Relaxed structures from a DFT study of these cases:
- a 2-atom Ru cluster on bare ZrN(100)
- a single Ru adatom on bare ZrN(100)
- a 3-atom Ru cluster on bare ZrN(100)
- a 4-atom Ru cluster on bare ZrN(100)
- a 5-atom Ru cluster on bare ZrN(100)
- a 6-atom Ru cluster on bare ZrN(100)

They can include metastable forms and reference structures, such as a clean host or a free molecule. Learned potentials proposed many of the starting structures, and made any amorphous part.

A slab (N52Ru3Zr52), relaxed in r2SCAN+rVV10 with the first 52 atoms held:
107
Lattice="11.6696 0 0 0 11.6696 0 0 0 25.4" pbc="T T F"
N 0 0 2
Zr 2.244 0.449 2
N 4.488 0.898 2
Zr 6.732 1.346 2
N 8.977 1.795 2
Zr 11.221 2.244 2
N 1.795 2.693 2
Zr 4.04 3.142 2
N 6.284 3.591 2
Zr 8.528 4.04 2
N 10.772 4.488 2
Zr 1.346 4.937 2
N 3.591 5.386 2
Zr 5.835 5.835 2
N 8.079 6.284 2
Zr 10.323 6.732 2
N 0.898 7.181 2
Zr 3.142 7.63 2
N 5.386 8.079 2
Zr 7.63 8.528 2
N 9.874 8.977 2
Zr 0.449 9.425 2
N 2.693 9.874 2
Zr 4.937 10.323 2
N 7.181 10.772 2
Zr 9.425 11.221 2
Zr 0 0 4.289
N 2.244 0.449 4.289
Zr 4.488 0.898 4.289
N 6.732 1.346 4.289
Zr 8.977 1.795 4.289
N 11.221 2.244 4.289
Zr 1.795 2.693 4.289
N 4.04 3.142 4.289
Zr 6.284 3.591 4.289
N 8.528 4.04 4.289
Zr 10.772 4.488 4.289
N 1.346 4.937 4.289
Zr 3.591 5.386 4.289
N 5.835 5.835 4.289
Zr 8.079 6.284 4.289
N 10.323 6.732 4.289
Zr 0.898 7.181 4.289
N 3.142 7.63 4.289
Zr 5.386 8.079 4.289
N 7.63 8.528 4.289
Zr 9.874 8.977 4.289
N 0.449 9.425 4.289
Zr 2.693 9.874 4.289
N 4.937 10.323 4.289
Zr 7.181 10.772 4.289
N 9.425 11.221 4.289
Zr 4.035 3.132 6.547
Zr 0.453 9.435 6.547
Zr 2.244 0.449 6.581
N 4.498 0.909 6.643
Zr 6.735 1.341 6.562
Zr 11.238 2.233 6.592
N 1.802 2.7 6.642
N 6.286 3.591 6.622
Zr 8.541 4.042 6.574
N 10.777 4.48 6.648
Zr 1.342 4.923 6.556
N 3.59 5.388 6.628
Zr 5.843 5.848 6.577
N 8.079 6.284 6.601
Zr 10.316 6.72 6.577
N 0.898 7.179 6.628
Zr 3.146 7.644 6.556
N 5.381 8.088 6.648
Zr 7.617 8.525 6.574
N 9.872 8.977 6.622
N 2.687 9.867 6.642
Zr 4.92 10.335 6.592
Zr 9.423 11.226 6.562
N 11.66 11.658 6.643
N 8.979 1.794 6.666
N 7.179 10.773 6.666
N 2.244 0.449 8.682
N 11.201 2.259 8.716
N 4.957 10.308 8.716
Zr 6.3 3.629 8.773
Zr 3.605 5.405 8.774
Zr 8.079 6.284 8.78
Zr 0.883 7.162 8.774
Zr 9.858 8.939 8.773
N 6.75 1.38 8.873
Zr 8.973 1.807 8.87
Zr 1.816 2.725 8.948
N 4.063 3.176 8.851
N 8.529 4.037 8.904
Zr 10.766 4.503 8.859
N 1.371 4.951 8.871
N 5.837 5.846 8.941
N 10.321 6.721 8.941
N 3.117 7.617 8.871
Zr 5.392 8.064 8.859
N 7.628 8.531 8.904
N 0.425 9.391 8.851
Zr 2.673 9.842 8.948
Zr 7.185 10.761 8.87
N 9.407 11.188 8.873
Zr 4.513 0.935 8.953
Zr 11.645 11.632 8.953
Ru 2.244 0.449 10.62
Ru 11.637 1.955 10.615
Ru 4.521 10.612 10.615

A slab (N52Ru3Zr52, net moment 2.4 μB), relaxed in r2SCAN+rVV10 with the first 52 atoms held:
107
Lattice="11.6696 0 0 0 11.6696 0 0 0 25.4" pbc="T T F"
N 0 0 2
Zr 2.244 0.449 2
N 4.488 0.898 2
Zr 6.732 1.346 2
N 8.977 1.795 2
Zr 11.221 2.244 2
N 1.795 2.693 2
Zr 4.04 3.142 2
N 6.284 3.591 2
Zr 8.528 4.04 2
N 10.772 4.488 2
Zr 1.346 4.937 2
N 3.591 5.386 2
Zr 5.835 5.835 2
N 8.079 6.284 2
Zr 10.323 6.732 2
N 0.898 7.181 2
Zr 3.142 7.63 2
N 5.386 8.079 2
Zr 7.63 8.528 2
N 9.874 8.977 2
Zr 0.449 9.425 2
N 2.693 9.874 2
Zr 4.937 10.323 2
N 7.181 10.772 2
Zr 9.425 11.221 2
Zr 0 0 4.289
N 2.244 0.449 4.289
Zr 4.488 0.898 4.289
N 6.732 1.346 4.289
Zr 8.977 1.795 4.289
N 11.221 2.244 4.289
Zr 1.795 2.693 4.289
N 4.04 3.142 4.289
Zr 6.284 3.591 4.289
N 8.528 4.04 4.289
Zr 10.772 4.488 4.289
N 1.346 4.937 4.289
Zr 3.591 5.386 4.289
N 5.835 5.835 4.289
Zr 8.079 6.284 4.289
N 10.323 6.732 4.289
Zr 0.898 7.181 4.289
N 3.142 7.63 4.289
Zr 5.386 8.079 4.289
N 7.63 8.528 4.289
Zr 9.874 8.977 4.289
N 0.449 9.425 4.289
Zr 2.693 9.874 4.289
N 4.937 10.323 4.289
Zr 7.181 10.772 4.289
N 9.425 11.221 4.289
Zr 2.236 0.454 6.582
N 4.489 0.899 6.63
Zr 6.732 1.346 6.575
N 8.976 1.794 6.63
Zr 11.228 2.239 6.582
N 1.808 2.698 6.604
Zr 4.047 3.155 6.566
Zr 8.515 4.046 6.56
N 10.77 4.492 6.62
Zr 1.36 4.935 6.574
Zr 5.843 5.846 6.585
N 8.09 6.276 6.644
Zr 10.311 6.738 6.56
N 0.898 7.181 6.635
Zr 3.154 7.625 6.56
N 5.375 8.086 6.643
Zr 7.621 8.516 6.585
Zr 0.435 9.427 6.573
N 2.695 9.87 6.62
Zr 4.95 10.316 6.56
Zr 9.418 11.208 6.566
N 11.657 11.664 6.604
N 6.288 3.588 6.666
N 3.593 5.39 6.663
N 9.872 8.973 6.662
N 7.177 10.774 6.667
N 5.824 5.815 8.669
N 7.642 8.547 8.669
Zr 0.007 0.01 8.777
Zr 4.473 0.9 8.784
Zr 8.992 1.792 8.784
Zr 1.789 2.683 8.777
Zr 10.8 4.466 8.772
Zr 0.898 7.181 8.786
Zr 2.664 9.897 8.772
N 2.248 0.455 8.935
N 6.733 1.346 8.928
N 11.217 2.238 8.936
N 4.038 3.134 8.868
Zr 6.281 3.599 8.913
N 8.565 4.023 8.853
N 1.359 4.945 8.926
Zr 3.602 5.385 8.909
N 10.352 6.707 8.854
N 3.113 7.656 8.853
Zr 9.864 8.978 8.908
N 0.436 9.418 8.926
N 4.899 10.34 8.852
Zr 7.184 10.762 8.915
N 9.427 11.228 8.868
Zr 8.107 6.265 8.964
Zr 5.357 8.098 8.964
Ru 5.957 6.025 10.659
Ru 7.5 8.343 10.659
Ru 6.7 7.204 12.556

A slab (N52Ru3Zr52), relaxed in RPBE with the first 52 atoms held:
107
Lattice="11.6696 0 0 0 11.6696 0 0 0 25.4" pbc="T T F"
N 0 0 2
Zr 2.244 0.449 2
N 4.488 0.898 2
Zr 6.732 1.346 2
N 8.977 1.795 2
Zr 11.221 2.244 2
N 1.795 2.693 2
Zr 4.04 3.142 2
N 6.284 3.591 2
Zr 8.528 4.04 2
N 10.772 4.488 2
Zr 1.346 4.937 2
N 3.591 5.386 2
Zr 5.835 5.835 2
N 8.079 6.284 2
Zr 10.323 6.732 2
N 0.898 7.181 2
Zr 3.142 7.63 2
N 5.386 8.079 2
Zr 7.63 8.528 2
N 9.874 8.977 2
Zr 0.449 9.425 2
N 2.693 9.874 2
Zr 4.937 10.323 2
N 7.181 10.772 2
Zr 9.425 11.221 2
Zr 0 0 4.289
N 2.244 0.449 4.289
Zr 4.488 0.898 4.289
N 6.732 1.346 4.289
Zr 8.977 1.795 4.289
N 11.221 2.244 4.289
Zr 1.795 2.693 4.289
N 4.04 3.142 4.289
Zr 6.284 3.591 4.289
N 8.528 4.04 4.289
Zr 10.772 4.488 4.289
N 1.346 4.937 4.289
Zr 3.591 5.386 4.289
N 5.835 5.835 4.289
Zr 8.079 6.284 4.289
N 10.323 6.732 4.289
Zr 0.898 7.181 4.289
N 3.142 7.63 4.289
Zr 5.386 8.079 4.289
N 7.63 8.528 4.289
Zr 9.874 8.977 4.289
N 0.449 9.425 4.289
Zr 2.693 9.874 4.289
N 4.937 10.323 4.289
Zr 7.181 10.772 4.289
N 9.425 11.221 4.289
Zr 2.244 0.449 6.625
Zr 6.735 1.343 6.599
Zr 11.237 2.233 6.635
Zr 4.037 3.136 6.581
N 6.286 3.592 6.644
Zr 8.54 4.041 6.614
Zr 1.343 4.925 6.593
Zr 5.842 5.847 6.615
N 8.079 6.284 6.629
Zr 10.316 6.721 6.615
Zr 3.146 7.642 6.593
Zr 7.618 8.526 6.615
N 9.872 8.976 6.644
Zr 0.451 9.431 6.581
Zr 4.921 10.334 6.635
Zr 9.423 11.224 6.599
N 4.496 0.908 6.678
N 8.98 1.793 6.694
N 1.802 2.698 6.676
N 10.778 4.479 6.677
N 3.591 5.389 6.651
N 0.898 7.179 6.651
N 5.38 8.088 6.677
N 2.686 9.869 6.676
N 7.178 10.774 6.694
N 11.662 11.659 6.678
N 2.244 0.449 8.755
N 11.204 2.257 8.787
Zr 6.301 3.631 8.824
Zr 3.606 5.407 8.823
Zr 8.079 6.284 8.835
Zr 0.882 7.16 8.823
Zr 9.857 8.937 8.824
N 4.954 10.31 8.788
Zr 8.969 1.807 8.923
N 4.064 3.176 8.929
Zr 10.765 4.505 8.914
N 1.372 4.952 8.95
N 3.116 7.616 8.95
Zr 5.393 8.062 8.914
N 0.425 9.392 8.929
Zr 7.189 10.76 8.923
Zr 4.518 0.941 9.009
N 6.75 1.379 8.953
Zr 1.82 2.735 9.004
N 8.529 4.039 8.987
N 5.838 5.845 9.022
N 10.32 6.722 9.022
N 7.629 8.529 8.987
Zr 2.668 9.833 9.004
N 9.408 11.188 8.953
Zr 11.64 11.626 9.009
Ru 2.244 0.449 10.708
Ru 11.611 1.975 10.709
Ru 4.546 10.593 10.71

A slab (N52Ru3Zr52), relaxed in PBEsol with the first 52 atoms held:
107
Lattice="11.6696 0 0 0 11.6696 0 0 0 25.4" pbc="T T F"
N 0 0 2
Zr 2.244 0.449 2
N 4.488 0.898 2
Zr 6.732 1.346 2
N 8.977 1.795 2
Zr 11.221 2.244 2
N 1.795 2.693 2
Zr 4.04 3.142 2
N 6.284 3.591 2
Zr 8.528 4.04 2
N 10.772 4.488 2
Zr 1.346 4.937 2
N 3.591 5.386 2
Zr 5.835 5.835 2
N 8.079 6.284 2
Zr 10.323 6.732 2
N 0.898 7.181 2
Zr 3.142 7.63 2
N 5.386 8.079 2
Zr 7.63 8.528 2
N 9.874 8.977 2
Zr 0.449 9.425 2
N 2.693 9.874 2
Zr 4.937 10.323 2
N 7.181 10.772 2
Zr 9.425 11.221 2
Zr 0 0 4.289
N 2.244 0.449 4.289
Zr 4.488 0.898 4.289
N 6.732 1.346 4.289
Zr 8.977 1.795 4.289
N 11.221 2.244 4.289
Zr 1.795 2.693 4.289
N 4.04 3.142 4.289
Zr 6.284 3.591 4.289
N 8.528 4.04 4.289
Zr 10.772 4.488 4.289
N 1.346 4.937 4.289
Zr 3.591 5.386 4.289
N 5.835 5.835 4.289
Zr 8.079 6.284 4.289
N 10.323 6.732 4.289
Zr 0.898 7.181 4.289
N 3.142 7.63 4.289
Zr 5.386 8.079 4.289
N 7.63 8.528 4.289
Zr 9.874 8.977 4.289
N 0.449 9.425 4.289
Zr 2.693 9.874 4.289
N 4.937 10.323 4.289
Zr 7.181 10.772 4.289
N 9.425 11.221 4.289
Zr 6.737 1.343 6.542
Zr 4.037 3.138 6.528
Zr 1.343 4.928 6.537
Zr 3.146 7.64 6.537
Zr 0.451 9.429 6.528
Zr 9.421 11.225 6.542
Zr 2.244 0.449 6.566
N 4.498 0.908 6.608
N 8.98 1.794 6.62
Zr 11.236 2.235 6.588
N 1.8 2.701 6.607
N 6.288 3.594 6.586
Zr 8.541 4.041 6.554
N 10.777 4.482 6.609
N 3.592 5.389 6.589
Zr 5.842 5.848 6.552
N 8.079 6.284 6.574
Zr 10.316 6.719 6.552
N 0.896 7.178 6.589
N 5.381 8.085 6.609
Zr 7.617 8.527 6.554
N 9.87 8.973 6.586
N 2.688 9.866 6.607
Zr 4.922 10.332 6.588
N 7.178 10.773 6.62
N 11.659 11.659 6.609
N 2.244 0.449 8.656
N 11.196 2.264 8.732
Zr 6.302 3.628 8.724
Zr 3.605 5.407 8.723
Zr 8.079 6.284 8.732
Zr 0.883 7.16 8.723
Zr 9.856 8.94 8.724
N 4.963 10.304 8.732
N 6.748 1.383 8.841
Zr 8.963 1.806 8.793
N 4.07 3.184 8.82
Zr 10.766 4.508 8.79
N 1.373 4.955 8.84
N 3.116 7.613 8.84
Zr 5.392 8.059 8.79
N 0.418 9.383 8.82
Zr 7.195 10.762 8.793
N 9.409 11.184 8.841
Zr 4.528 0.956 8.873
Zr 1.831 2.748 8.871
N 8.531 4.041 8.874
N 5.841 5.845 8.89
N 10.316 6.723 8.89
N 7.627 8.527 8.873
Zr 2.658 9.819 8.87
Zr 11.63 11.611 8.873
Ru 2.244 0.449 10.558
Ru 0.061 1.895 10.576
Ru 4.426 10.671 10.576

A slab (N52Ru3Zr52, net moment 2.3 μB), relaxed in RPBE with the first 52 atoms held:
107
Lattice="11.6696 0 0 0 11.6696 0 0 0 25.4" pbc="T T F"
N 0 0 2
Zr 2.244 0.449 2
N 4.488 0.898 2
Zr 6.732 1.346 2
N 8.977 1.795 2
Zr 11.221 2.244 2
N 1.795 2.693 2
Zr 4.04 3.142 2
N 6.284 3.591 2
Zr 8.528 4.04 2
N 10.772 4.488 2
Zr 1.346 4.937 2
N 3.591 5.386 2
Zr 5.835 5.835 2
N 8.079 6.284 2
Zr 10.323 6.732 2
N 0.898 7.181 2
Zr 3.142 7.63 2
N 5.386 8.079 2
Zr 7.63 8.528 2
N 9.874 8.977 2
Zr 0.449 9.425 2
N 2.693 9.874 2
Zr 4.937 10.323 2
N 7.181 10.772 2
Zr 9.425 11.221 2
Zr 0 0 4.289
N 2.244 0.449 4.289
Zr 4.488 0.898 4.289
N 6.732 1.346 4.289
Zr 8.977 1.795 4.289
N 11.221 2.244 4.289
Zr 1.795 2.693 4.289
N 4.04 3.142 4.289
Zr 6.284 3.591 4.289
N 8.528 4.04 4.289
Zr 10.772 4.488 4.289
N 1.346 4.937 4.289
Zr 3.591 5.386 4.289
N 5.835 5.835 4.289
Zr 8.079 6.284 4.289
N 10.323 6.732 4.289
Zr 0.898 7.181 4.289
N 3.142 7.63 4.289
Zr 5.386 8.079 4.289
N 7.63 8.528 4.289
Zr 9.874 8.977 4.289
N 0.449 9.425 4.289
Zr 2.693 9.874 4.289
N 4.937 10.323 4.289
Zr 7.181 10.772 4.289
N 9.425 11.221 4.289
Zr 2.238 0.454 6.621
Zr 6.732 1.347 6.615
Zr 11.227 2.24 6.621
N 1.806 2.697 6.632
Zr 4.046 3.152 6.605
Zr 8.519 4.045 6.598
N 10.771 4.492 6.645
Zr 1.36 4.935 6.613
Zr 5.842 5.845 6.637
Zr 10.314 6.737 6.599
Zr 3.151 7.625 6.599
Zr 7.623 8.518 6.637
Zr 0.435 9.427 6.613
N 2.694 9.87 6.645
Zr 4.946 10.318 6.598
Zr 9.419 11.21 6.605
N 11.659 11.665 6.632
N 4.489 0.899 6.656
N 8.976 1.795 6.656
N 6.287 3.589 6.695
N 3.595 5.389 6.693
N 8.088 6.277 6.673
N 0.898 7.181 6.661
N 5.377 8.085 6.673
N 9.87 8.974 6.692
N 7.178 10.773 6.696
N 5.824 5.816 8.748
N 7.641 8.546 8.748
Zr 0.006 0.011 8.832
Zr 4.471 0.899 8.837
Zr 8.993 1.794 8.837
Zr 1.789 2.682 8.832
Zr 10.803 4.466 8.825
Zr 0.898 7.181 8.84
Zr 2.662 9.897 8.824
N 4.035 3.13 8.946
N 8.563 4.022 8.935
N 10.352 6.708 8.936
N 3.112 7.655 8.935
N 4.901 10.341 8.934
N 9.43 11.232 8.946
N 2.246 0.455 9.013
N 6.732 1.346 9.013
N 11.219 2.238 9.013
Zr 6.28 3.589 8.966
N 1.357 4.942 9.008
Zr 3.593 5.38 8.963
Zr 8.118 6.258 9.014
Zr 5.347 8.105 9.014
Zr 9.873 8.983 8.962
N 0.438 9.42 9.008
Zr 7.185 10.773 8.967
Ru 5.958 6.022 10.752
Ru 7.503 8.342 10.753
Ru 6.715 7.192 12.67

A slab (N52Ru3Zr52, net moment 1.9 μB), relaxed in PBEsol with the first 52 atoms held:
107
Lattice="11.6696 0 0 0 11.6696 0 0 0 25.4" pbc="T T F"
N 0 0 2
Zr 2.244 0.449 2
N 4.488 0.898 2
Zr 6.732 1.346 2
N 8.977 1.795 2
Zr 11.221 2.244 2
N 1.795 2.693 2
Zr 4.04 3.142 2
N 6.284 3.591 2
Zr 8.528 4.04 2
N 10.772 4.488 2
Zr 1.346 4.937 2
N 3.591 5.386 2
Zr 5.835 5.835 2
N 8.079 6.284 2
Zr 10.323 6.732 2
N 0.898 7.181 2
Zr 3.142 7.63 2
N 5.386 8.079 2
Zr 7.63 8.528 2
N 9.874 8.977 2
Zr 0.449 9.425 2
N 2.693 9.874 2
Zr 4.937 10.323 2
N 7.181 10.772 2
Zr 9.425 11.221 2
Zr 0 0 4.289
N 2.244 0.449 4.289
Zr 4.488 0.898 4.289
N 6.732 1.346 4.289
Zr 8.977 1.795 4.289
N 11.221 2.244 4.289
Zr 1.795 2.693 4.289
N 4.04 3.142 4.289
Zr 6.284 3.591 4.289
N 8.528 4.04 4.289
Zr 10.772 4.488 4.289
N 1.346 4.937 4.289
Zr 3.591 5.386 4.289
N 5.835 5.835 4.289
Zr 8.079 6.284 4.289
N 10.323 6.732 4.289
Zr 0.898 7.181 4.289
N 3.142 7.63 4.289
Zr 5.386 8.079 4.289
N 7.63 8.528 4.289
Zr 9.874 8.977 4.289
N 0.449 9.425 4.289
Zr 2.693 9.874 4.289
N 4.937 10.323 4.289
Zr 7.181 10.772 4.289
N 9.425 11.221 4.289
Zr 4.046 3.153 6.547
Zr 8.517 4.045 6.544
Zr 10.313 6.738 6.544
Zr 3.152 7.624 6.544
Zr 4.948 10.318 6.544
Zr 9.419 11.209 6.547
Zr 2.239 0.454 6.555
N 4.489 0.899 6.595
Zr 6.732 1.347 6.558
N 8.976 1.794 6.595
Zr 11.226 2.24 6.555
N 1.804 2.697 6.578
N 6.286 3.588 6.627
N 10.772 4.491 6.588
Zr 1.36 4.937 6.553
N 3.592 5.388 6.625
Zr 5.842 5.846 6.575
N 8.09 6.276 6.607
N 0.898 7.181 6.598
N 5.375 8.086 6.607
Zr 7.622 8.517 6.574
N 9.873 8.975 6.625
Zr 0.435 9.425 6.553
N 2.693 9.872 6.588
N 7.179 10.775 6.628
N 11.661 11.666 6.578
Zr 0.003 0.009 8.729
Zr 4.474 0.898 8.735
Zr 8.991 1.795 8.735
Zr 1.793 2.684 8.729
Zr 10.798 4.468 8.725
N 5.822 5.813 8.653
Zr 0.898 7.181 8.738
N 7.645 8.549 8.653
Zr 2.667 9.894 8.725
N 4.032 3.127 8.837
Zr 6.278 3.592 8.846
N 8.566 4.02 8.829
Zr 3.595 5.381 8.845
N 10.355 6.706 8.831
N 3.109 7.657 8.83
Zr 9.871 8.982 8.843
N 4.898 10.343 8.828
Zr 7.187 10.77 8.848
N 9.433 11.236 8.837
N 2.245 0.456 8.884
N 6.733 1.346 8.884
N 11.22 2.237 8.884
N 1.357 4.94 8.881
Zr 8.123 6.255 8.885
Zr 5.342 8.108 8.886
N 0.439 9.423 8.881
Ru 5.961 6.034 10.592
Ru 7.494 8.335 10.593
Ru 6.69 7.21 12.45

A slab (N52Ru4Zr52), relaxed in r2SCAN+rVV10 with the first 52 atoms held:
108
Lattice="11.6696 0 0 0 11.6696 0 0 0 25.4" pbc="T T F"
N 0 0 2
Zr 2.244 0.449 2
N 4.488 0.898 2
Zr 6.732 1.346 2
N 8.977 1.795 2
Zr 11.221 2.244 2
N 1.795 2.693 2
Zr 4.04 3.142 2
N 6.284 3.591 2
Zr 8.528 4.04 2
N 10.772 4.488 2
Zr 1.346 4.937 2
N 3.591 5.386 2
Zr 5.835 5.835 2
N 8.079 6.284 2
Zr 10.323 6.732 2
N 0.898 7.181 2
Zr 3.142 7.63 2
N 5.386 8.079 2
Zr 7.63 8.528 2
N 9.874 8.977 2
Zr 0.449 9.425 2
N 2.693 9.874 2
Zr 4.937 10.323 2
N 7.181 10.772 2
Zr 9.425 11.221 2
Zr 0 0 4.289
N 2.244 0.449 4.289
Zr 4.488 0.898 4.289
N 6.732 1.346 4.289
Zr 8.977 1.795 4.289
N 11.221 2.244 4.289
Zr 1.795 2.693 4.289
N 4.04 3.142 4.289
Zr 6.284 3.591 4.289
N 8.528 4.04 4.289
Zr 10.772 4.488 4.289
N 1.346 4.937 4.289
Zr 3.591 5.386 4.289
N 5.835 5.835 4.289
Zr 8.079 6.284 4.289
N 10.323 6.732 4.289
Zr 0.898 7.181 4.289
N 3.142 7.63 4.289
Zr 5.386 8.079 4.289
N 7.63 8.528 4.289
Zr 9.874 8.977 4.289
N 0.449 9.425 4.289
Zr 2.693 9.874 4.289
N 4.937 10.323 4.289
Zr 7.181 10.772 4.289
N 9.425 11.221 4.289
Zr 4.037 3.127 6.544
Zr 3.144 7.645 6.544
Zr 2.248 0.445 6.581
N 4.5 0.91 6.646
Zr 6.736 1.339 6.551
Zr 11.242 2.231 6.585
N 1.806 2.696 6.645
N 6.288 3.596 6.64
Zr 8.545 4.048 6.577
Zr 1.338 4.918 6.558
N 3.591 5.386 6.633
Zr 5.843 5.854 6.558
Zr 10.306 6.724 6.577
N 0.893 7.176 6.64
N 5.375 8.076 6.645
Zr 7.609 8.541 6.585
Zr 0.446 9.433 6.551
N 2.681 9.862 6.647
Zr 4.933 10.327 6.581
N 7.186 10.785 6.649
Zr 9.425 11.221 6.563
N 11.665 11.656 6.649
N 8.98 1.797 6.673
N 10.777 4.483 6.652
N 8.074 6.289 6.653
N 9.87 8.975 6.674
N 2.266 0.434 8.68
N 11.206 2.26 8.713
N 7.644 8.512 8.712
N 4.916 10.338 8.68
Zr 6.297 3.615 8.778
Zr 3.591 5.386 8.771
Zr 0.885 7.157 8.778
N 9.425 11.221 8.839
N 6.761 1.382 8.873
Zr 8.989 1.817 8.87
N 4.066 3.168 8.864
N 8.526 4.052 8.912
Zr 10.777 4.495 8.864
N 1.363 4.94 8.877
N 5.818 5.832 8.877
Zr 8.073 6.277 8.864
N 10.325 6.72 8.912
N 3.115 7.604 8.864
Zr 9.861 8.955 8.871
N 0.421 9.389 8.873
Zr 4.508 0.93 8.966
Zr 1.817 2.704 8.956
Zr 5.365 8.067 8.956
Zr 2.674 9.842 8.966
Zr 7.182 10.791 8.959
Zr 0 11.65 8.959
Ru 2.381 0.353 10.618
Ru 11.656 1.954 10.613
Ru 7.199 8.815 10.613
Ru 4.802 10.417 10.618

A slab (N52Ru4Zr52, net moment 3 μB), relaxed in r2SCAN+rVV10 with the first 52 atoms held:
108
Lattice="11.6696 0 0 0 11.6696 0 0 0 25.4" pbc="T T F"
N 0 0 2
Zr 2.244 0.449 2
N 4.488 0.898 2
Zr 6.732 1.346 2
N 8.977 1.795 2
Zr 11.221 2.244 2
N 1.795 2.693 2
Zr 4.04 3.142 2
N 6.284 3.591 2
Zr 8.528 4.04 2
N 10.772 4.488 2
Zr 1.346 4.937 2
N 3.591 5.386 2
Zr 5.835 5.835 2
N 8.079 6.284 2
Zr 10.323 6.732 2
N 0.898 7.181 2
Zr 3.142 7.63 2
N 5.386 8.079 2
Zr 7.63 8.528 2
N 9.874 8.977 2
Zr 0.449 9.425 2
N 2.693 9.874 2
Zr 4.937 10.323 2
N 7.181 10.772 2
Zr 9.425 11.221 2
Zr 0 0 4.289
N 2.244 0.449 4.289
Zr 4.488 0.898 4.289
N 6.732 1.346 4.289
Zr 8.977 1.795 4.289
N 11.221 2.244 4.289
Zr 1.795 2.693 4.289
N 4.04 3.142 4.289
Zr 6.284 3.591 4.289
N 8.528 4.04 4.289
Zr 10.772 4.488 4.289
N 1.346 4.937 4.289
Zr 3.591 5.386 4.289
N 5.835 5.835 4.289
Zr 8.079 6.284 4.289
N 10.323 6.732 4.289
Zr 0.898 7.181 4.289
N 3.142 7.63 4.289
Zr 5.386 8.079 4.289
N 7.63 8.528 4.289
Zr 9.874 8.977 4.289
N 0.449 9.425 4.289
Zr 2.693 9.874 4.289
N 4.937 10.323 4.289
Zr 7.181 10.772 4.289
N 9.425 11.221 4.289
Zr 6.731 1.345 6.543
N 0.007 0.014 6.614
Zr 2.249 0.456 6.566
Zr 11.22 2.249 6.57
Zr 4.038 3.144 6.589
N 6.285 3.581 6.594
Zr 8.528 4.041 6.589
Zr 1.351 4.933 6.567
Zr 5.836 5.826 6.6
Zr 10.314 6.729 6.562
N 0.897 7.177 6.623
Zr 3.151 7.627 6.561
Zr 7.627 8.516 6.559
N 9.864 8.975 6.61
Zr 0.446 9.432 6.591
N 2.696 9.874 6.622
Zr 4.933 10.324 6.572
N 7.182 10.767 6.636
Zr 9.43 11.229 6.574
N 4.489 0.891 6.674
N 8.979 1.794 6.673
N 1.789 2.693 6.667
N 10.778 4.493 6.665
N 3.584 5.391 6.656
N 8.081 6.288 6.655
N 5.386 8.08 6.671
N 4 3.128 8.697
N 8.569 4.045 8.698
N 5.828 5.863 8.712
N 6.747 1.282 8.777
Zr 0.885 7.214 8.776
Zr 9.894 8.997 8.773
Zr 2.676 9.874 8.784
Zr 7.193 10.767 8.785
Zr 11.666 11.65 8.78
N 2.234 0.44 8.869
Zr 4.482 0.896 8.931
Zr 8.981 1.802 8.929
N 11.237 2.243 8.874
Zr 1.799 2.685 8.887
Zr 6.298 3.516 8.889
Zr 10.77 4.497 8.888
N 1.326 4.955 8.876
Zr 8.092 6.314 8.95
N 10.329 6.757 8.868
N 3.129 7.632 8.876
Zr 5.38 8.089 8.894
N 7.64 8.533 8.874
N 0.452 9.432 8.949
N 4.939 10.329 8.928
N 9.419 11.237 8.933
Zr 3.566 5.407 8.952
Ru 4.343 3.266 10.649
Ru 8.197 4.045 10.649
Ru 5.899 5.492 10.678
Ru 6.307 3.461 12.073
